Relaxed structures from a DFT study of one Pb atom on free-standing monolayer 1H-WSe2 with one Se vacancy in the upper face

They can include metastable forms and reference structures, such as a clean host or a free molecule. Learned potentials proposed many of the starting structures, and made any amorphous part.

A slab (PbSe53W27), relaxed in r2SCAN+rVV10:
81
Lattice="14.8463 8.5715 0 -14.8463 8.5715 0 0 0 17" pbc="T T F"
Se -0.001 0 6.455
Se -4.952 2.858 6.525
Se -1.655 2.857 6.497
Se 1.653 2.857 6.497
Se 4.95 2.858 6.525
Se -9.898 5.714 6.524
Se -6.599 5.715 6.529
Se -3.302 5.713 6.526
Se -0.001 5.714 6.524
Se 3.3 5.713 6.527
Se 6.597 5.715 6.528
Se 9.896 5.714 6.524
Se -11.545 8.575 6.497
Se -8.248 8.574 6.526
Se -4.95 8.571 6.533
Se -1.651 8.571 6.528
Se 1.649 8.571 6.528
Se 4.947 8.571 6.533
Se 8.246 8.573 6.527
Se 11.544 8.575 6.498
Se -6.599 11.428 6.529
Se -3.298 11.427 6.526
Se -0.001 11.426 6.525
Se 3.296 11.427 6.527
Se 6.597 11.428 6.529
Se -1.648 14.282 6.498
Se 1.646 14.282 6.497
W -1.615 0.931 8.133
W 1.613 0.932 8.133
W -0.001 15.279 8.134
W -6.601 3.81 8.194
W -3.295 3.801 8.184
W -0.001 3.791 8.172
W 3.294 3.801 8.184
W 6.598 3.81 8.194
W -11.564 6.675 8.172
W -8.251 6.669 8.192
W -4.949 6.664 8.196
W -1.651 6.663 8.192
W 1.649 6.664 8.192
W 4.947 6.664 8.196
W 8.249 6.668 8.192
W 11.562 6.675 8.172
W -9.907 9.524 8.184
W -6.602 9.524 8.196
W -3.298 9.526 8.196
W -0.001 9.523 8.194
W 3.296 9.526 8.197
W 6.599 9.525 8.197
W 9.906 9.523 8.184
W -4.947 12.382 8.192
W -1.646 12.389 8.184
W 1.644 12.389 8.184
W 4.945 12.382 8.192
Se -1.627 2.818 9.836
Se 1.625 2.818 9.836
Se -9.913 5.723 9.847
Se -0.001 5.697 9.847
Se 9.911 5.722 9.847
Se -11.593 8.57 9.836
Se 11.591 8.57 9.836
Se -1.629 14.325 9.836
Se 1.627 14.326 9.836
Se -4.944 2.854 9.852
Se 4.942 2.853 9.852
Se -6.603 5.714 9.86
Se -3.295 5.703 9.857
Se 3.293 5.703 9.857
Se 6.6 5.714 9.86
Se -8.261 8.573 9.857
Se -4.95 8.571 9.861
Se -1.649 8.568 9.86
Se 1.647 8.568 9.86
Se 4.947 8.571 9.861
Se 8.259 8.573 9.857
Se -6.597 11.431 9.86
Se -3.293 11.438 9.857
Se -0.001 11.435 9.853
Se 3.291 11.438 9.857
Se 6.595 11.431 9.86
Pb -0.001 0 10.545

A slab (PbSe53W27), relaxed in r2SCAN+rVV10:
81
Lattice="14.8463 8.5715 0 -14.8463 8.5715 0 0 0 17" pbc="T T F"
Se 14.832 8.568 5.58
Se -11.536 8.568 5.746
Se 11.519 8.562 5.73
Se 1.66 2.815 5.801
Se -1.673 2.854 5.761
Se -6.596 5.71 5.825
Se -3.307 5.709 5.821
Se 0 5.712 5.798
Se 3.3 5.699 5.824
Se 6.592 5.704 5.832
Se -8.251 8.569 5.823
Se -4.95 8.569 5.836
Se -1.653 8.567 5.831
Se 1.65 8.563 5.833
Se 4.944 8.56 5.835
Se 8.242 8.563 5.817
Se -9.897 11.425 5.821
Se -6.601 11.419 5.83
Se -3.292 11.426 5.823
Se -0.002 11.42 5.818
Se 3.29 11.42 5.82
Se 6.597 11.414 5.823
Se 9.889 11.429 5.809
Se -4.956 14.267 5.799
Se -1.615 14.288 5.778
Se 1.624 14.279 5.768
Se 4.961 14.265 5.793
W 13.246 9.432 7.317
W -0.016 3.783 7.422
W -13.275 9.349 7.355
W -3.28 15.247 7.423
W 3.288 15.238 7.423
W 0.036 15.393 7.38
W -3.309 3.795 7.472
W 3.307 3.794 7.482
W -1.648 6.648 7.483
W 1.646 6.644 7.486
W -8.259 6.657 7.48
W -4.948 6.659 7.497
W 4.941 6.654 7.501
W 8.258 6.658 7.481
W -9.928 9.513 7.472
W -6.606 9.517 7.497
W -3.298 9.527 7.498
W -0.001 9.522 7.493
W 3.296 9.523 7.497
W 6.602 9.513 7.493
W 9.917 9.517 7.459
W -8.251 12.368 7.496
W -4.943 12.379 7.485
W -1.634 12.396 7.472
W 1.635 12.395 7.472
W 4.942 12.376 7.479
W 8.246 12.371 7.486
Se 1.598 2.689 9.04
Se -1.613 2.709 9.051
Se -0.004 5.662 9.129
Se -11.647 8.531 9.104
Se -8.28 8.561 9.147
Se 8.278 8.565 9.143
Se 11.648 8.558 9.077
Se -0.001 11.447 9.149
Se 3.282 11.448 9.149
Se 9.901 11.407 9.141
Se -4.909 14.299 9.126
Se 4.916 14.29 9.125
Se -1.577 14.396 9.077
Se 1.604 14.384 9.092
Se -6.61 5.707 9.152
Se -3.293 5.689 9.153
Se 3.286 5.686 9.162
Se 6.609 5.708 9.156
Se -4.951 8.569 9.162
Se -1.648 8.559 9.155
Se 1.645 8.558 9.155
Se 4.949 8.567 9.161
Se -9.908 11.405 9.153
Se -6.592 11.426 9.158
Se 6.591 11.424 9.15
Se -3.281 11.453 9.152
Pb 0.032 2.672 11.42

A slab (PbSe53W27), relaxed in r2SCAN+rVV10:
81
Lattice="14.8463 8.5715 0 -14.8463 8.5715 0 0 0 17" pbc="T T F"
Pb 0.73 15.596 5.58
Se -0.008 17.133 7.861
Se 1.652 2.834 8.024
Se -1.684 2.861 7.997
Se -11.571 8.599 8.03
Se 11.542 8.588 8.026
Se 1.665 14.249 7.997
Se -1.668 14.262 8.001
Se 4.943 2.854 8.082
Se -9.894 5.714 8.058
Se -6.606 5.714 8.085
Se -3.318 5.713 8.075
Se -0.011 5.719 8.054
Se 3.293 5.698 8.082
Se 6.588 5.706 8.094
Se 9.883 5.711 8.066
Se -8.261 8.574 8.082
Se -4.965 8.57 8.095
Se -1.668 8.565 8.079
Se 1.644 8.558 8.078
Se 4.945 8.555 8.092
Se 8.239 8.566 8.078
Se -6.611 11.424 8.094
Se -3.315 11.42 8.076
Se -0.02 11.401 8.053
Se 3.298 11.403 8.067
Se 6.591 11.419 8.083
Se 9.878 11.428 8.068
W 1.508 0.896 9.631
W -1.543 0.952 9.605
W 0.018 15.29 9.581
W -3.299 3.789 9.72
W -0.021 3.777 9.678
W 3.273 3.778 9.733
W 1.637 6.649 9.738
W -8.265 6.667 9.742
W -1.659 6.653 9.735
W 8.249 6.665 9.747
W -9.931 9.519 9.734
W -0.011 9.515 9.737
W 3.289 9.515 9.747
W 9.907 9.524 9.722
W -4.952 12.386 9.744
W -1.645 12.39 9.714
W 1.625 12.369 9.708
W 4.93 12.383 9.731
W 8.24 12.378 9.745
W -3.275 15.251 9.687
W 3.264 15.256 9.682
W 6.584 3.802 9.758
W -4.958 6.659 9.754
W 4.935 6.651 9.758
W -6.618 9.52 9.76
W -3.308 9.524 9.752
W 6.596 9.515 9.753
Se -1.606 2.768 11.349
Se 1.563 2.753 11.349
Se -11.691 8.569 11.341
Se 11.674 8.59 11.322
Se -1.577 14.375 11.324
Se 1.588 14.355 11.327
Se 4.915 2.838 11.411
Se -6.616 5.71 11.413
Se -3.296 5.684 11.403
Se -0.013 5.664 11.379
Se 3.27 5.679 11.409
Se 6.597 5.71 11.42
Se 9.936 5.739 11.388
Se -8.291 8.566 11.415
Se -4.958 8.568 11.42
Se -1.655 8.558 11.407
Se 1.635 8.557 11.406
Se 4.94 8.564 11.418
Se 8.273 8.571 11.41
Se -6.602 11.432 11.42
Se -0.009 11.44 11.391
Se 3.27 11.443 11.394
Se 6.58 11.432 11.407
Se 9.907 11.415 11.398
Se -3.286 11.451 11.403
Se 4.896 14.304 11.379

A slab (PbSe53W27), relaxed in r2SCAN+rVV10:
81
Lattice="14.8463 8.5715 0 -14.8463 8.5715 0 0 0 17" pbc="T T F"
Pb -14.804 8.546 5.348
Se -0.002 0 8.142
Se -1.664 2.834 8.258
Se 1.661 2.834 8.259
Se -4.954 2.859 8.31
Se 4.95 2.859 8.311
Se -9.903 5.716 8.301
Se -6.601 5.716 8.321
Se -3.303 5.709 8.315
Se -0.002 5.711 8.301
Se 3.299 5.709 8.315
Se 6.597 5.716 8.321
Se 9.898 5.716 8.301
Se -11.564 8.594 8.259
Se -8.254 8.576 8.315
Se -4.951 8.572 8.329
Se -1.653 8.571 8.321
Se 1.649 8.571 8.321
Se 4.947 8.572 8.329
Se 8.249 8.576 8.315
Se 11.559 8.594 8.259
Se -6.599 11.428 8.321
Se -3.296 11.43 8.315
Se -0.002 11.425 8.311
Se 3.291 11.43 8.315
Se 6.595 11.428 8.321
Se -1.625 14.286 8.259
Se 1.621 14.287 8.259
W -1.56 0.9 9.871
W 1.556 0.899 9.871
W -0.002 3.764 9.928
W -11.589 6.69 9.928
W 11.584 6.689 9.928
W -0.002 15.344 9.871
W -6.599 3.809 9.983
W -3.288 3.788 9.966
W 3.284 3.788 9.966
W 6.595 3.809 9.984
W -8.261 6.671 9.977
W -4.948 6.66 9.988
W -1.65 6.655 9.977
W 1.646 6.655 9.977
W 4.944 6.66 9.989
W 8.257 6.671 9.977
W -9.925 9.523 9.966
W -6.608 9.525 9.989
W -3.297 9.53 9.989
W -0.002 9.525 9.984
W 3.293 9.53 9.989
W 6.604 9.525 9.988
W 9.921 9.524 9.966
W -4.942 12.388 9.977
W -1.639 12.403 9.966
W 1.635 12.404 9.966
W 4.937 12.388 9.977
Se -4.934 2.847 11.639
Se -1.599 2.759 11.588
Se 1.595 2.759 11.589
Se 4.929 2.847 11.639
Se -9.943 5.74 11.62
Se -6.61 5.716 11.648
Se -3.288 5.688 11.643
Se -0.002 5.664 11.62
Se 3.284 5.688 11.643
Se 6.606 5.716 11.648
Se 9.939 5.74 11.62
Se -11.661 8.575 11.589
Se -8.28 8.574 11.643
Se -1.648 8.563 11.648
Se 1.644 8.563 11.648
Se 8.276 8.574 11.643
Se 11.657 8.575 11.588
Se -6.595 11.436 11.648
Se -0.002 11.449 11.639
Se 6.591 11.436 11.648
Se -3.285 11.453 11.643
Se 3.281 11.453 11.643
Se -1.593 14.381 11.589
Se 1.589 14.381 11.589
Se -4.951 8.571 11.652
Se 4.947 8.572 11.652

A slab (PbSe53W27), relaxed in r2SCAN+rVV10:
81
Lattice="14.8463 8.5715 0 -14.8463 8.5715 0 0 0 17" pbc="T T F"
Pb -0.085 0.067 5.349
Se -0.002 0.023 8.141
Se -4.952 2.881 8.31
Se -1.662 2.856 8.258
Se 1.662 2.856 8.258
Se 4.952 2.881 8.309
Se -9.9 5.738 8.3
Se -6.599 5.738 8.32
Se -3.301 5.731 8.314
Se 0 5.733 8.3
Se 3.301 5.731 8.314
Se 6.599 5.738 8.32
Se 9.901 5.739 8.301
Se -11.561 8.617 8.259
Se -8.252 8.598 8.314
Se -4.949 8.594 8.328
Se -1.651 8.593 8.32
Se 1.65 8.593 8.32
Se 4.949 8.594 8.328
Se 8.252 8.599 8.314
Se 11.561 8.617 8.259
Se 0 11.448 8.31
Se -6.597 11.451 8.32
Se -3.293 11.452 8.314
Se 3.293 11.452 8.314
Se 6.597 11.451 8.32
Se -1.623 14.309 8.259
Se 1.623 14.309 8.259
W -1.558 0.922 9.871
W 1.557 0.921 9.87
W 0 3.787 9.927
W -11.586 6.712 9.927
W 11.587 6.712 9.928
W 0 15.367 9.87
W -6.597 3.831 9.983
W -3.286 3.81 9.966
W 3.286 3.81 9.965
W 6.597 3.831 9.982
W -8.259 6.694 9.976
W -4.946 6.683 9.988
W -1.648 6.677 9.976
W 1.648 6.677 9.976
W 4.946 6.683 9.987
W 8.259 6.694 9.976
W -9.923 9.546 9.965
W -6.606 9.547 9.988
W 0 9.548 9.983
W 6.606 9.547 9.988
W 9.923 9.546 9.966
W -3.295 9.552 9.988
W 3.295 9.552 9.988
W -4.939 12.411 9.976
W -1.637 12.426 9.966
W 1.637 12.426 9.966
W 4.939 12.411 9.976
Se -1.596 2.782 11.589
Se 1.597 2.781 11.588
Se -4.931 2.87 11.639
Se 4.931 2.87 11.638
Se -6.608 5.738 11.647
Se -3.286 5.71 11.643
Se 0 5.686 11.619
Se 3.286 5.71 11.642
Se 6.608 5.738 11.647
Se -9.941 5.762 11.62
Se 9.941 5.762 11.62
Se -11.659 8.597 11.588
Se -8.278 8.596 11.642
Se -1.646 8.585 11.647
Se 1.646 8.585 11.647
Se 8.277 8.596 11.643
Se 11.658 8.597 11.589
Se -6.593 11.459 11.647
Se -3.283 11.476 11.643
Se 0 11.471 11.639
Se 3.283 11.476 11.642
Se 6.593 11.459 11.647
Se -1.591 14.403 11.588
Se 1.591 14.404 11.588
Se -4.949 8.594 11.651
Se 4.949 8.594 11.651
